Relaxed structures from a DFT study of interstitial H in amorphous InGaZnO4 of low density (5.24 g/cm³)

They can include metastable forms and reference structures, such as a clean host or a free molecule. Learned potentials proposed many of the starting structures, and made any amorphous part.

A periodic cell (Ga24HIn24O96Zn24, charge -1), relaxed in r2SCAN:
169
Lattice="13.4899 0 0 0 13.4899 0 0 0 13.4899" pbc="T T T"
Ga 0.136 4.154 0.041
O 11.714 8.327 0.033
In 4.949 2.882 0.095
O 9.976 11.273 0.35
O 5.652 0.824 0.523
O 9.451 2.739 0.598
O 7.34 9.531 0.71
Zn 8.243 12.361 0.67
O 3.035 2.189 0.822
O 7.95 5.723 0.944
Ga 7.654 7.622 0.899
In 7.606 1.862 0.977
O 0.567 9.149 1.391
In 3.878 0.233 1.55
O 2.603 6.618 1.485
O 10.855 4.865 1.571
Zn 0.758 6.138 1.623
O 8.868 0.352 1.655
H 6.851 11.988 1.662
Zn 10.826 0.445 1.848
O 6.225 3.216 1.787
O 0.665 4.097 1.786
Ga 12.4 8.444 1.76
O 3.231 10.45 1.835
Zn 2.373 8.669 2.013
Ga 10.134 3.286 2.223
Ga 7.184 10.501 2.242
Ga 10.343 10.933 2.202
O 11.41 2.09 2.71
In 1.86 2.704 2.711
In 7.123 4.875 2.709
O 5.5 6.252 2.684
O 12.824 6.891 2.664
O 11.075 9.311 2.662
O 7.641 7.851 2.785
O 11.341 12.306 2.853
O 2.472 0.723 2.998
Ga 11.409 5.778 3.049
O 8.791 10.531 3.09
O 5.765 9.877 3.214
O 8.684 3.459 3.273
In 3.556 5.868 3.266
O 4.564 12.679 3.327
Ga 5.776 7.976 3.384
Ga 4.173 10.846 3.36
O 3.642 8.025 3.463
O 3.343 3.819 3.603
Zn 9.358 8.564 3.559
Ga 12.257 2.699 4.247
O 10.351 6.828 4.18
O 0.542 2.217 4.274
O 11.948 4.525 4.326
Ga 3.565 0.355 4.434
Zn 11.963 11.818 4.545
O 7.359 5.281 4.763
O 3.36 10.459 4.933
Zn 8.641 3.684 5.14
O 4.397 1.742 5.281
O 5.681 7.962 5.281
Zn 3.5 8.56 5.325
O 3.775 5.606 5.4
Ga 3.871 3.557 5.468
Zn 8.803 6.475 5.458
O 8.733 8.764 5.526
O 0.105 12.219 5.512
O 11.8 1.466 5.551
In 0.401 0.763 5.78
O 11.41 10.63 5.948
Zn 2.091 11.506 5.897
In 11.668 5.994 6.008
O 2.686 13.353 5.986
In 5.742 5.879 6.095
O 9.864 4.932 6.18
Ga 7.075 8.589 6.35
O 5.492 3.86 6.505
Ga 10.235 9.353 6.534
O 2.406 3.645 6.622
O 8.744 2.557 6.683
Zn 2.039 5.674 6.652
O 2.533 7.705 6.681
O 0.04 5.825 6.774
Zn 10.422 1.426 6.853
Zn 4.256 0.823 7.042
O 7.444 6.83 7.002
O 11.011 7.769 7.028
Zn 13.052 10.977 7.089
O 1.423 10.486 7.351
O 6.13 0.708 7.609
In 6.814 2.726 7.629
O 0.564 1.458 7.665
O 6.432 9.583 7.702
Ga 9.768 4.113 7.848
Ga 1.762 8.8 7.907
Ga 1.965 2.611 8.059
O 9.572 10.111 8.095
O 10.229 0.064 8.159
O 10.983 2.759 8.436
Zn 10.529 11.76 8.352
O 5.164 6.653 8.541
O 3.443 1.634 8.602
O 8.049 4.298 8.613
O 10.792 5.506 8.646
Zn 13.408 6.403 8.577
O 2.105 5.718 8.709
O 0.22 8.313 8.754
Zn 5.055 8.838 8.85
O 12.3 11.186 8.841
Zn 10.482 7.431 8.874
Zn 12.882 2.212 9.018
In 7.18 6.225 9.05
Ga 6.847 0.064 9.163
Ga 3.52 6.647 9.333
O 3.143 8.569 9.32
In 7.922 9.698 9.292
O 7.613 11.935 9.506
O 1.07 3.147 9.572
O 5.849 3.086 9.565
O 8.658 7.614 9.557
O 8.078 1.35 9.745
In 10.185 1.224 9.924
Ga 4.573 1.871 10.026
In 12.69 9.658 10.088
Zn 11.229 4.57 10.237
O 5.386 0.208 10.348
O 6.269 8.834 10.322
O 13.03 5.625 10.356
O 12.178 1.276 10.579
In 7.712 3.266 10.636
In 1.483 4.874 10.605
O 11.138 8.309 10.626
O 9.863 3.222 11.022
O 7.528 5.458 11.028
O 2.99 6.392 11.144
Ga 8.452 12.08 11.134
Zn 2.221 8.365 11.164
O 10.11 12.84 11.161
Zn 9.04 6.774 11.317
O 8.585 10.239 11.358
O 0.367 8.581 11.514
O 3.901 2.126 11.722
O 10.643 5.773 11.812
In 12.404 7.017 11.931
O 12.01 10.712 12.06
Ga 12.563 1.427 12.333
In 6.609 9.3 12.27
In 5.44 13.007 12.301
O 1.569 3.836 12.405
O 5.275 10.925 12.407
O 1.537 10.986 12.4
O 0.908 1.012 12.507
In 10.215 9.36 12.46
Zn 1.494 12.774 12.545
O 7.528 12.884 12.468
Ga 2.304 2.196 12.58
O 6.924 3.093 12.61
Ga 11.128 12.235 12.581
O 8.725 7.907 12.824
O 3.179 8.622 12.823
O 12.245 3.139 12.926
In 6.649 5.29 12.887
In 10.331 4.139 12.967
O 4.647 4.867 13.142
Zn 0.148 9.798 13.076
In 3.853 6.735 13.215
O 5.987 7.381 13.226
O 3.419 12.84 13.22
O 0.019 5.949 13.302
In 3.428 10.622 13.274
O 11.798 0.179 13.478

A periodic cell (Ga24HIn24O96Zn24, charge -1), relaxed in HSE06:
169
Lattice="13.4899 0 0 0 13.4899 0 0 0 13.4899" pbc="T T T"
Ga 0.133 4.14 0.027
O 11.713 8.328 0.026
In 4.952 2.896 0.074
O 9.982 11.275 0.364
O 5.651 0.836 0.502
O 9.422 2.767 0.587
O 7.357 9.543 0.701
Zn 8.243 12.366 0.674
O 3.047 2.206 0.807
O 7.916 5.733 0.94
Ga 7.651 7.63 0.883
In 7.596 1.869 0.972
O 0.555 9.152 1.392
In 3.893 0.26 1.541
O 2.609 6.611 1.487
O 8.865 0.374 1.635
O 10.841 4.857 1.578
Zn 0.762 6.12 1.6
H 6.868 11.983 1.696
O 6.217 3.209 1.775
O 0.677 4.078 1.763
Ga 12.398 8.434 1.752
O 3.219 10.45 1.847
Zn 10.828 0.431 1.86
Zn 2.362 8.672 2.023
Ga 10.117 3.28 2.211
Ga 10.345 10.922 2.206
Ga 7.198 10.48 2.252
O 12.827 6.879 2.642
O 11.387 2.089 2.714
In 1.862 2.712 2.715
In 7.123 4.858 2.685
O 5.512 6.242 2.723
O 11.074 9.3 2.651
O 7.635 7.882 2.762
O 11.339 12.29 2.865
O 2.506 0.755 2.989
Ga 11.423 5.766 3.044
O 8.8 10.528 3.102
O 5.754 9.876 3.192
O 8.668 3.439 3.259
In 3.564 5.872 3.262
O 4.561 12.689 3.308
Ga 5.778 7.981 3.379
Ga 4.175 10.857 3.354
O 3.642 8.013 3.461
O 3.314 3.84 3.615
Zn 9.362 8.555 3.56
Ga 12.25 2.693 4.239
O 10.38 6.819 4.184
O 0.528 2.189 4.253
O 11.96 4.518 4.323
Ga 3.584 0.368 4.426
Zn 11.976 11.793 4.553
O 7.401 5.29 4.721
O 3.368 10.459 4.923
Zn 8.651 3.68 5.126
O 4.396 1.754 5.286
O 5.698 7.96 5.269
Zn 3.498 8.56 5.318
O 3.801 5.611 5.391
Ga 3.872 3.567 5.472
Zn 8.828 6.476 5.47
O 8.736 8.729 5.54
O 0.109 12.228 5.519
O 11.793 1.474 5.552
In 0.373 0.763 5.772
Zn 2.115 11.509 5.91
In 5.783 5.858 5.993
In 11.672 5.991 5.995
O 11.422 10.604 5.955
O 2.724 13.343 5.973
O 9.879 4.922 6.18
Ga 7.074 8.569 6.361
O 5.517 3.869 6.48
Ga 10.238 9.341 6.541
O 2.423 3.666 6.634
O 8.728 2.557 6.674
Zn 2.044 5.691 6.67
O 2.529 7.718 6.685
O 0.028 5.837 6.772
Zn 10.404 1.421 6.853
Zn 4.26 0.802 7.043
O 7.408 6.797 6.997
O 10.994 7.749 7.028
Zn 13.07 10.966 7.099
O 1.443 10.49 7.359
O 6.137 0.713 7.625
O 0.582 1.456 7.641
In 6.806 2.726 7.62
O 6.441 9.564 7.706
Ga 9.762 4.102 7.845
Ga 1.774 8.808 7.923
Ga 1.971 2.612 8.05
O 9.561 10.107 8.088
O 10.236 0.06 8.167
Zn 10.534 11.752 8.346
O 10.975 2.752 8.431
O 3.446 1.638 8.599
O 8.042 4.279 8.609
Zn 13.416 6.428 8.573
O 10.746 5.499 8.66
O 2.11 5.739 8.73
O 5.174 6.693 8.678
O 0.217 8.335 8.747
O 12.299 11.167 8.846
Zn 10.443 7.42 8.873
Zn 5.068 8.827 8.884
Zn 12.889 2.188 9.003
In 7.179 6.192 9.039
Ga 6.851 0.071 9.179
O 3.129 8.575 9.343
In 7.92 9.717 9.295
Ga 3.51 6.661 9.388
O 1.059 3.165 9.54
O 7.628 11.948 9.51
O 5.862 3.06 9.557
O 8.615 7.613 9.554
O 8.088 1.34 9.779
In 10.188 1.224 9.922
Ga 4.575 1.864 10.022
In 12.67 9.643 10.089
Zn 11.214 4.582 10.241
O 6.264 8.967 10.35
O 5.384 0.203 10.361
O 13.023 5.638 10.351
O 12.174 1.282 10.577
In 7.713 3.256 10.638
In 1.459 4.874 10.594
O 11.128 8.298 10.626
O 9.859 3.219 11.021
O 7.53 5.446 11.023
Ga 8.461 12.082 11.138
O 2.95 6.39 11.177
Zn 2.209 8.383 11.189
O 10.107 12.859 11.184
Zn 9.03 6.774 11.318
O 8.614 10.247 11.357
O 0.346 8.581 11.511
O 3.897 2.15 11.708
O 10.639 5.765 11.825
In 12.394 7.014 11.934
O 11.994 10.708 12.058
Ga 12.572 1.411 12.327
In 6.599 9.335 12.291
In 5.439 12.999 12.306
O 1.547 3.823 12.375
O 1.545 10.983 12.409
O 0.919 1.012 12.484
In 10.217 9.356 12.457
O 5.257 10.936 12.464
Zn 1.521 12.777 12.537
O 7.515 12.855 12.469
Ga 2.307 2.201 12.574
O 6.913 3.11 12.602
Ga 11.122 12.23 12.588
O 8.74 7.906 12.83
O 3.186 8.626 12.838
O 12.244 3.115 12.933
In 6.647 5.305 12.868
In 10.348 4.12 12.957
Zn 0.138 9.804 13.072
O 4.659 4.887 13.151
In 3.85 6.741 13.215
O 5.986 7.397 13.214
O 3.423 12.847 13.237
O 13.487 5.929 13.293
In 3.414 10.624 13.299
O 11.818 0.164 13.475

A periodic cell (Ga24HIn24O96Zn24, charge +1), relaxed in r2SCAN:
169
Lattice="13.4899 0 0 0 13.4899 0 0 0 13.4899" pbc="T T T"
O 11.648 8.294 0.032
In 4.899 2.831 0.075
Ga 0.147 4.146 0.063
H 9.944 1.825 0.243
O 10.11 11.24 0.339
O 5.593 0.755 0.506
Zn 8.251 12.172 0.547
O 9.48 2.625 0.553
O 7.214 10.541 0.648
O 2.992 2.156 0.799
Ga 7.651 7.38 0.875
In 7.482 1.689 0.993
O 7.939 5.556 0.962
O 0.565 9.136 1.344
In 3.795 0.183 1.516
O 8.845 0.227 1.521
O 2.597 6.598 1.493
O 10.733 4.821 1.582
Zn 0.752 6.128 1.634
Ga 12.407 8.429 1.717
O 6.168 3.1 1.795
O 0.659 4.093 1.812
O 3.263 10.447 1.783
Zn 10.819 0.351 1.945
Zn 2.388 8.672 1.919
Ga 10.408 10.927 2.187
Ga 10.116 3.252 2.309
Ga 7.344 10.049 2.369
O 7.655 8.158 2.536
O 12.784 6.87 2.636
O 11.38 2.042 2.709
In 1.864 2.69 2.714
O 5.543 6.28 2.688
O 11.138 9.319 2.679
In 7.015 4.729 2.75
O 11.406 12.277 2.879
O 2.458 0.708 3.009
Ga 11.379 5.773 3.039
O 8.87 10.606 3.138
In 3.555 5.829 3.246
O 5.743 9.859 3.218
O 8.605 3.314 3.252
Ga 4.171 10.876 3.321
O 4.579 12.691 3.286
Ga 5.571 7.992 3.425
O 3.606 8.005 3.467
O 3.382 3.789 3.576
Zn 9.524 8.586 3.625
O 10.274 6.804 4.123
O 0.539 2.218 4.274
Ga 12.258 2.672 4.252
O 11.866 4.486 4.291
Ga 3.594 0.365 4.42
Zn 11.99 11.793 4.587
O 7.367 5.266 4.737
O 3.336 10.463 4.877
Zn 8.619 3.668 5.138
O 4.424 1.748 5.271
O 5.698 7.953 5.293
Zn 3.385 8.595 5.323
O 3.794 5.598 5.367
O 11.796 1.444 5.544
Ga 3.89 3.554 5.465
Zn 8.803 6.47 5.491
O 8.726 8.768 5.507
O 0.13 12.213 5.537
In 0.42 0.756 5.784
Zn 2.115 11.519 5.905
O 11.425 10.608 5.974
O 2.719 13.359 5.976
In 5.739 5.891 6.113
In 11.667 5.937 6.061
O 9.852 4.913 6.166
Ga 7.078 8.591 6.374
O 5.508 3.874 6.505
Ga 10.234 9.345 6.546
O 2.424 3.663 6.615
O 8.745 2.57 6.699
Zn 2.05 5.665 6.66
O 2.533 7.68 6.697
Zn 10.413 1.411 6.841
O 0.043 5.79 6.788
Zn 4.272 0.822 7.036
O 7.459 6.822 7.008
O 10.973 7.733 7.005
Zn 13.092 10.966 7.103
O 1.464 10.463 7.343
O 6.148 0.735 7.605
O 0.571 1.489 7.651
In 6.813 2.747 7.65
Ga 9.759 4.097 7.843
O 6.445 9.553 7.752
Ga 1.786 8.789 7.934
O 10.226 0.045 8.138
Ga 1.978 2.627 8.053
O 9.587 10.088 8.113
Zn 10.554 11.744 8.326
O 10.971 2.757 8.449
O 3.464 1.665 8.585
O 10.803 5.507 8.617
Zn 13.421 6.402 8.588
O 5.183 6.647 8.572
O 8.066 4.308 8.654
O 2.101 5.735 8.731
O 0.227 8.31 8.757
O 12.327 11.2 8.84
Zn 10.487 7.439 8.882
Zn 12.889 2.246 9
Zn 5.092 8.839 8.964
In 7.197 6.235 9.073
Ga 6.859 0.078 9.15
In 7.935 9.714 9.321
Ga 3.535 6.636 9.354
O 3.16 8.556 9.356
O 7.627 11.949 9.494
O 5.869 3.112 9.598
O 1.083 3.151 9.574
O 8.676 7.62 9.592
O 8.109 1.357 9.756
In 10.21 1.207 9.891
Ga 4.58 1.893 10.015
In 12.732 9.678 10.085
Zn 11.184 4.613 10.243
O 5.393 0.236 10.324
O 13.004 5.619 10.375
O 6.339 8.805 10.414
O 12.182 1.322 10.571
In 1.473 4.875 10.609
O 11.145 8.359 10.629
In 7.739 3.258 10.654
O 9.879 3.272 11.111
O 7.538 5.489 11.082
Ga 8.471 12.147 11.108
O 10.152 12.85 11.146
O 3.01 6.375 11.172
Zn 2.235 8.369 11.182
Zn 8.971 6.896 11.39
O 8.627 10.302 11.379
O 0.374 8.568 11.521
O 3.879 2.16 11.705
O 10.574 5.884 11.833
In 12.408 7.038 11.924
O 12.103 10.761 12.053
O 5.21 10.903 12.181
In 5.445 12.973 12.246
Ga 12.563 1.455 12.319
O 1.591 10.957 12.274
O 1.546 3.823 12.405
In 6.696 9.412 12.355
In 10.28 9.428 12.432
Zn 1.513 12.747 12.418
O 7.542 12.998 12.418
O 0.885 0.977 12.483
Ga 2.27 2.172 12.549
O 6.921 3.043 12.643
Ga 11.179 12.265 12.566
In 6.614 5.202 12.87
O 8.603 8.103 12.936
O 3.127 8.6 12.901
O 12.223 3.137 12.997
In 10.392 4.241 12.993
Zn 0.209 9.832 13.052
In 3.847 6.732 13.223
In 3.456 10.622 13.212
O 3.405 12.828 13.162
O 4.648 4.87 13.256
O 13.432 5.932 13.338
O 6.019 7.474 13.353
O 11.67 0.288 13.47

A periodic cell (Ga24HIn24O96Zn24, charge +1), relaxed in HSE06:
169
Lattice="13.4899 0 0 0 13.4899 0 0 0 13.4899" pbc="T T T"
Ga 0.148 4.133 0.047
O 11.641 8.295 0.029
In 4.906 2.849 0.054
H 9.898 1.82 0.243
O 10.116 11.244 0.355
O 5.598 0.775 0.495
O 9.464 2.634 0.543
Zn 8.256 12.181 0.549
O 7.242 10.534 0.66
O 3.008 2.175 0.786
Ga 7.653 7.395 0.859
In 7.468 1.703 1.015
O 7.916 5.572 0.952
O 0.544 9.144 1.348
In 3.814 0.213 1.509
O 8.84 0.253 1.51
O 2.602 6.592 1.496
O 10.72 4.81 1.582
Zn 0.754 6.112 1.611
Ga 12.396 8.424 1.714
O 6.162 3.116 1.786
O 0.673 4.075 1.787
O 3.256 10.442 1.793
Zn 10.833 0.339 1.944
Zn 2.368 8.676 1.918
Ga 10.399 10.922 2.201
Ga 10.103 3.241 2.296
Ga 7.356 10.039 2.378
O 7.699 8.163 2.518
O 12.784 6.859 2.612
O 11.359 2.038 2.714
In 1.863 2.693 2.717
In 7.024 4.74 2.723
O 5.545 6.287 2.713
O 11.121 9.307 2.67
O 11.402 12.263 2.891
O 2.494 0.736 2.998
Ga 11.393 5.756 3.029
O 8.594 3.307 3.235
In 3.558 5.826 3.241
O 5.735 9.848 3.189
O 8.862 10.623 3.152
Ga 4.173 10.884 3.315
O 4.58 12.697 3.269
Ga 5.534 8.001 3.432
O 3.586 7.993 3.474
O 3.35 3.804 3.587
Zn 9.523 8.558 3.618
O 10.32 6.789 4.14
Ga 12.253 2.663 4.244
O 0.527 2.185 4.253
O 11.881 4.476 4.282
Ga 3.615 0.376 4.414
Zn 12.004 11.771 4.594
O 7.405 5.274 4.695
O 3.339 10.464 4.865
Zn 8.626 3.663 5.122
O 4.424 1.762 5.275
O 5.719 7.948 5.281
Zn 3.339 8.6 5.316
O 3.823 5.6 5.351
O 11.79 1.452 5.547
Ga 3.891 3.564 5.469
Zn 8.827 6.469 5.507
O 8.732 8.735 5.516
O 0.135 12.222 5.546
In 0.388 0.757 5.78
Zn 2.138 11.524 5.921
In 5.784 5.869 6.011
In 11.667 5.943 6.033
O 11.438 10.584 5.98
O 2.763 13.346 5.966
O 9.868 4.901 6.166
Ga 7.079 8.573 6.381
O 5.533 3.883 6.485
Ga 10.237 9.333 6.549
O 2.439 3.683 6.626
O 8.727 2.568 6.686
Zn 2.041 5.676 6.683
O 2.509 7.686 6.7
Zn 10.391 1.405 6.838
O 0.021 5.797 6.787
Zn 4.28 0.803 7.038
O 7.427 6.792 7.001
O 10.959 7.715 7.003
Zn 13.11 10.953 7.114
O 1.484 10.459 7.347
O 6.157 0.741 7.62
O 0.589 1.485 7.632
In 6.807 2.748 7.641
Ga 9.758 4.089 7.843
O 6.456 9.536 7.754
Ga 1.985 2.628 8.046
Ga 1.792 8.79 7.957
O 10.238 0.04 8.141
O 9.576 10.084 8.102
Zn 10.561 11.733 8.314
O 10.962 2.747 8.443
O 3.469 1.67 8.581
O 8.063 4.289 8.649
O 10.764 5.5 8.634
Zn 13.41 6.422 8.583
O 5.193 6.687 8.707
O 2.107 5.752 8.752
O 0.219 8.327 8.756
O 12.327 11.18 8.845
Zn 10.448 7.426 8.877
Zn 12.896 2.224 8.987
Zn 5.107 8.826 8.994
In 7.196 6.202 9.06
Ga 6.865 0.086 9.165
In 7.934 9.732 9.321
Ga 3.526 6.648 9.409
O 3.146 8.562 9.378
O 1.073 3.172 9.541
O 7.641 11.962 9.496
O 5.887 3.086 9.591
O 8.636 7.616 9.582
O 8.122 1.346 9.789
In 10.216 1.202 9.884
Ga 4.584 1.886 10.011
In 12.705 9.661 10.088
O 5.393 0.231 10.335
Zn 11.167 4.627 10.254
O 12.996 5.634 10.374
O 6.346 8.917 10.438
O 12.177 1.329 10.57
In 1.448 4.878 10.597
O 11.129 8.348 10.634
In 7.743 3.247 10.657
O 9.874 3.276 11.117
O 7.539 5.478 11.073
Ga 8.481 12.153 11.109
O 2.971 6.375 11.205
Zn 2.219 8.383 11.209
O 10.149 12.874 11.173
Zn 8.968 6.893 11.381
O 8.656 10.314 11.379
O 0.35 8.571 11.521
O 3.882 2.177 11.695
O 10.571 5.877 11.853
In 12.396 7.037 11.931
O 12.084 10.756 12.051
O 5.207 10.915 12.249
Ga 12.574 1.44 12.314
O 1.601 10.956 12.293
In 5.446 12.97 12.251
O 1.53 3.814 12.376
In 6.707 9.443 12.373
In 10.279 9.428 12.436
Zn 1.548 12.753 12.408
O 7.53 12.974 12.416
O 0.901 0.98 12.456
Ga 2.279 2.18 12.545
O 6.915 3.061 12.639
Ga 11.174 12.259 12.575
In 6.618 5.215 12.853
O 8.606 8.108 12.921
O 3.129 8.601 12.92
O 12.226 3.118 12.998
In 10.411 4.223 12.987
Zn 0.198 9.842 13.049
O 4.664 4.889 13.249
In 3.845 6.737 13.226
In 3.45 10.622 13.236
O 3.417 12.835 13.18
O 13.413 5.913 13.328
O 6.024 7.488 13.347
O 11.707 0.266 13.47

A periodic cell (Ga24HIn24O96Zn24, charge +1), relaxed in r2SCAN:
169
Lattice="13.4899 0 0 0 13.4899 0 0 0 13.4899" pbc="T T T"
In 4.91 2.818 0.086
Ga 0.143 4.114 0.065
O 11.629 8.248 0.103
O 10.175 11.256 0.401
O 5.608 0.751 0.485
O 9.494 2.559 0.646
Zn 8.226 12.118 0.554
O 7.257 10.464 0.657
O 2.991 2.13 0.795
In 7.549 1.704 0.871
Ga 7.699 7.345 0.886
O 7.938 5.524 0.985
Zn 10.594 0.792 1.246
O 0.567 9.101 1.366
In 3.824 0.176 1.506
O 2.616 6.574 1.498
O 8.772 0.144 1.566
O 10.78 4.814 1.583
Zn 0.764 6.111 1.638
O 6.204 3.094 1.759
O 0.655 4.066 1.817
Ga 12.409 8.411 1.777
O 3.273 10.406 1.789
Zn 2.383 8.642 1.941
Ga 10.05 3.287 2.309
Ga 10.387 10.966 2.256
Ga 7.378 9.97 2.382
O 7.802 8.119 2.541
O 11.27 1.979 2.669
In 1.852 2.661 2.715
O 5.534 6.283 2.699
O 12.812 6.839 2.682
O 11.198 9.401 2.742
In 7.005 4.715 2.77
O 2.502 0.697 3.024
Ga 11.442 5.672 3.063
O 5.751 9.789 3.191
O 8.853 10.606 3.181
O 10.997 12.497 3.163
O 8.588 3.366 3.325
In 3.545 5.795 3.253
Ga 4.194 10.844 3.311
O 4.614 12.657 3.27
H 10.181 13.019 3.268
O 3.559 7.975 3.508
Ga 5.501 7.961 3.476
O 3.37 3.756 3.585
Zn 9.586 8.551 3.634
O 0.484 2.139 4.246
Ga 12.175 2.473 4.197
O 10.389 6.779 4.177
O 11.807 4.321 4.314
Ga 3.664 0.338 4.41
O 7.354 5.327 4.752
O 3.373 10.452 4.882
Zn 11.746 12.428 5.021
Zn 8.627 3.731 5.175
O 4.445 1.73 5.284
O 5.674 7.961 5.334
O 11.721 1.065 5.418
O 3.811 5.574 5.368
Zn 3.364 8.591 5.357
Ga 3.913 3.545 5.468
Zn 8.796 6.505 5.495
O 8.738 8.753 5.52
O 0.133 12.228 5.585
In 0.626 0.731 5.769
Zn 2.106 11.473 5.882
In 11.661 5.983 6.014
O 2.743 13.326 5.952
O 11.253 10.88 6.147
O 9.843 4.971 6.207
In 5.738 5.889 6.156
Ga 7.076 8.592 6.396
O 5.534 3.854 6.497
O 2.435 3.646 6.604
Ga 10.22 9.4 6.57
O 8.764 2.563 6.68
Zn 2.03 5.642 6.665
O 2.517 7.641 6.705
Zn 10.395 1.384 6.818
O 0.018 5.772 6.782
Zn 4.291 0.824 7.049
O 7.458 6.836 7.038
O 11.021 7.802 7.005
Zn 13.105 10.998 7.13
O 1.457 10.408 7.313
O 6.161 0.702 7.595
O 0.569 1.547 7.595
In 6.843 2.716 7.635
O 6.44 9.554 7.774
Ga 9.791 4.114 7.858
Ga 1.765 8.743 7.945
O 10.224 0.007 8.116
Ga 1.989 2.647 8.068
O 9.584 10.032 8.187
O 10.989 2.724 8.338
Zn 10.591 11.699 8.25
O 3.459 1.652 8.588
O 8.084 4.297 8.644
Zn 13.361 6.348 8.595
O 5.182 6.614 8.561
O 10.83 5.513 8.653
O 2.105 5.691 8.731
O 0.222 8.252 8.78
Zn 12.876 2.288 8.941
Zn 10.472 7.453 8.862
O 12.346 11.153 8.877
Zn 5.083 8.823 8.97
Ga 6.86 0.044 9.146
In 7.198 6.22 9.093
Ga 3.534 6.605 9.347
O 3.154 8.526 9.354
In 7.926 9.683 9.36
O 7.614 11.916 9.52
O 1.071 3.148 9.576
O 5.881 3.09 9.566
O 8.683 7.587 9.62
O 8.111 1.329 9.72
In 10.215 1.178 9.858
Ga 4.596 1.879 10.011
In 12.71 9.605 10.102
O 5.392 0.214 10.317
Zn 11.186 4.624 10.293
O 13.004 5.599 10.403
O 6.327 8.761 10.425
O 12.202 1.291 10.477
In 7.749 3.234 10.622
In 1.471 4.869 10.627
O 11.128 8.284 10.683
O 9.898 3.202 11.03
O 7.554 5.452 11.084
Ga 8.483 12.125 11.117
O 3.022 6.351 11.17
Zn 2.222 8.319 11.188
O 10.16 12.839 11.161
Zn 9.03 6.825 11.399
O 8.634 10.283 11.419
O 0.363 8.509 11.546
O 3.911 2.162 11.701
O 10.579 5.761 11.916
In 12.381 6.985 11.986
O 12.096 10.674 12.054
Ga 12.636 1.433 12.203
O 5.236 10.878 12.206
In 5.456 12.953 12.242
O 1.594 10.917 12.296
O 0.947 0.949 12.366
O 1.559 3.805 12.414
In 6.701 9.362 12.368
Zn 1.543 12.712 12.393
O 7.554 12.982 12.426
Ga 2.299 2.162 12.532
In 10.276 9.384 12.479
Ga 11.214 12.199 12.526
O 6.931 3.018 12.597
O 12.262 3.075 12.95
In 6.643 5.17 12.882
O 8.623 8.049 12.922
O 3.139 8.571 12.892
In 10.343 4.04 12.998
Zn 0.227 9.774 13.066
O 4.668 4.853 13.245
In 3.871 6.714 13.229
In 3.47 10.588 13.218
O 3.42 12.793 13.167
O 13.487 5.906 13.342
O 11.851 0.197 13.368
O 6.045 7.456 13.382
